Relaxed structures: P63/mmc Ti(0001) on Pm-3m ZrRu(111)

9 cells of Ti(0001) on 4 of ZrRu(111), with [2-1-10] along [10-1]; the film is strained by +4.7% and +4.7% in the plane and −3.3% along its normal. The learned potential PET-MAD placed the film on the substrate, for up to three pairs of terminations. DFT then relaxed up to 6 Å on each side of the interface, with the rest of the substrate held and the rest of the film rigid, and the same atoms of each slab alone.

The interface (Ru28Ti45Zr28), relaxed in r2SCAN+rVV10:
101
Lattice="9.204 0 0 -4.602 7.9709 0 0 0 35.84" pbc="T T F"
Zr 0.001 2.656 6.687
Zr 4.603 2.656 6.687
Zr -2.3 6.641 6.687
Zr 2.302 6.641 6.687
Ru 2.299 1.324 7.633
Ru 6.901 1.324 7.633
Ru -0.002 5.309 7.633
Ru 4.6 5.309 7.633
Zr 2.3 3.983 8.38
Zr 6.902 3.983 8.38
Zr -0.001 7.969 8.38
Zr 4.601 7.969 8.38
Ru -0.002 2.654 9.355
Ru 4.6 2.654 9.355
Ru -2.303 6.64 9.355
Ru 2.299 6.64 9.355
Zr 2.3 1.328 10.31
Zr 6.902 1.328 10.31
Zr -0.001 5.313 10.31
Zr 4.601 5.313 10.31
Ru 2.3 3.984 11.255
Ru 6.902 3.984 11.255
Ru -0.001 7.969 11.255
Ru 4.601 7.969 11.255
Zr 0 2.657 12.207
Zr 4.602 2.657 12.207
Zr -2.301 6.642 12.207
Zr 2.301 6.642 12.207
Ru 2.301 1.328 13.146
Ru 6.903 1.328 13.146
Ru 0 5.314 13.146
Ru 4.602 5.314 13.146
Zr -2.292 3.987 14.086
Zr 2.302 3.987 14.076
Zr 0.005 7.963 14.074
Zr 4.6 7.967 14.074
Ru 4.596 2.647 14.999
Ru 0.009 2.658 15.006
Ru -2.29 6.642 15.003
Ru 2.308 6.639 15.031
Zr 2.292 1.317 15.931
Zr 6.902 1.297 15.938
Zr 4.583 5.32 15.934
Zr 0.042 5.329 15.965
Ru 6.897 3.97 16.829
Ru 0.019 0.002 16.884
Ru 4.611 0 16.901
Ru 2.31 3.978 16.907
Zr 0.031 2.649 17.8
Zr 4.527 2.597 17.795
Zr -2.272 6.662 17.793
Zr 2.329 6.652 18.1
Ru 6.908 1.397 18.583
Ru -0.029 5.301 18.616
Ru 4.683 5.274 18.565
Ru 2.301 1.311 18.823
Ti 6.575 3.783 19.543
Ti 0.278 0.118 19.789
Ti 4.458 0.255 19.833
Ti 2.448 3.684 19.802
Ti -0.187 2.971 20.641
Ti 0.763 5.721 20.727
Ti -2.103 6.326 20.657
Ti 7.057 0.668 20.774
Ti 4.131 5.674 20.75
Ti 2.405 1.354 21.859
Ti -1.976 4.189 22.549
Ti 5.555 1.672 22.647
Ti 1.233 3.984 22.675
Ti 4.176 3.994 22.694
Ti 2.507 6.744 22.714
Ti -3.631 6.959 22.693
Ti -0.492 7.088 22.663
Ti -0.404 1.502 22.751
Ti 1.03 0.629 24.827
Ti 4.098 0.629 24.827
Ti 7.166 0.629 24.827
Ti -0.504 3.286 24.827
Ti 2.564 3.286 24.827
Ti 5.632 3.286 24.827
Ti -2.038 5.943 24.827
Ti 1.03 5.943 24.827
Ti 4.098 5.943 24.827
Ti -0.502 1.513 27.103
Ti 2.566 1.513 27.103
Ti 5.634 1.513 27.103
Ti -2.036 4.17 27.103
Ti 1.032 4.17 27.103
Ti 4.1 4.17 27.103
Ti -3.57 6.827 27.103
Ti -0.502 6.827 27.103
Ti 2.566 6.827 27.103
Ti 1.016 0.631 29.201
Ti 4.084 0.631 29.201
Ti 7.152 0.631 29.201
Ti -0.518 3.288 29.201
Ti 2.55 3.288 29.201
Ti 5.618 3.288 29.201
Ti -2.052 5.945 29.201
Ti 1.016 5.945 29.201
Ti 4.084 5.945 29.201

The strained slab of P63/mmc Ti(0001) alone (Ti45), relaxed in r2SCAN+rVV10:
45
Lattice="9.204 0 0 -4.602 7.9709 0 0 0 22.4" pbc="T T F"
Ti 7.159 0.595 6.813
Ti 2.557 3.251 6.814
Ti -2.043 5.908 6.814
Ti 1.024 0.601 6.894
Ti 4.09 0.594 6.906
Ti -0.512 3.25 6.904
Ti 5.625 3.257 6.894
Ti 1.018 5.914 6.893
Ti 4.091 5.908 6.905
Ti -0.548 1.444 8.962
Ti 2.559 1.532 8.963
Ti 5.683 1.456 8.958
Ti 1.081 4.113 8.957
Ti 4.055 4.102 8.962
Ti -2.043 4.188 8.962
Ti -3.521 6.77 8.958
Ti -0.549 6.759 8.963
Ti 2.558 6.845 8.96
Ti 1.032 0.593 11.226
Ti 4.1 0.593 11.226
Ti 7.168 0.593 11.226
Ti -0.502 3.249 11.226
Ti 2.566 3.249 11.226
Ti 5.634 3.249 11.226
Ti -2.036 5.906 11.226
Ti 1.032 5.906 11.226
Ti 4.1 5.906 11.226
Ti -0.5 1.477 13.502
Ti 2.568 1.477 13.502
Ti 5.636 1.477 13.502
Ti -2.034 4.134 13.502
Ti 1.034 4.134 13.502
Ti 4.102 4.134 13.502
Ti -3.568 6.791 13.502
Ti -0.5 6.791 13.502
Ti 2.568 6.791 13.502
Ti 1.018 0.594 15.6
Ti 4.086 0.594 15.6
Ti 7.154 0.594 15.6
Ti -0.516 3.251 15.6
Ti 2.552 3.251 15.6
Ti 5.62 3.251 15.6
Ti -2.05 5.908 15.6
Ti 1.018 5.908 15.6
Ti 4.086 5.908 15.6
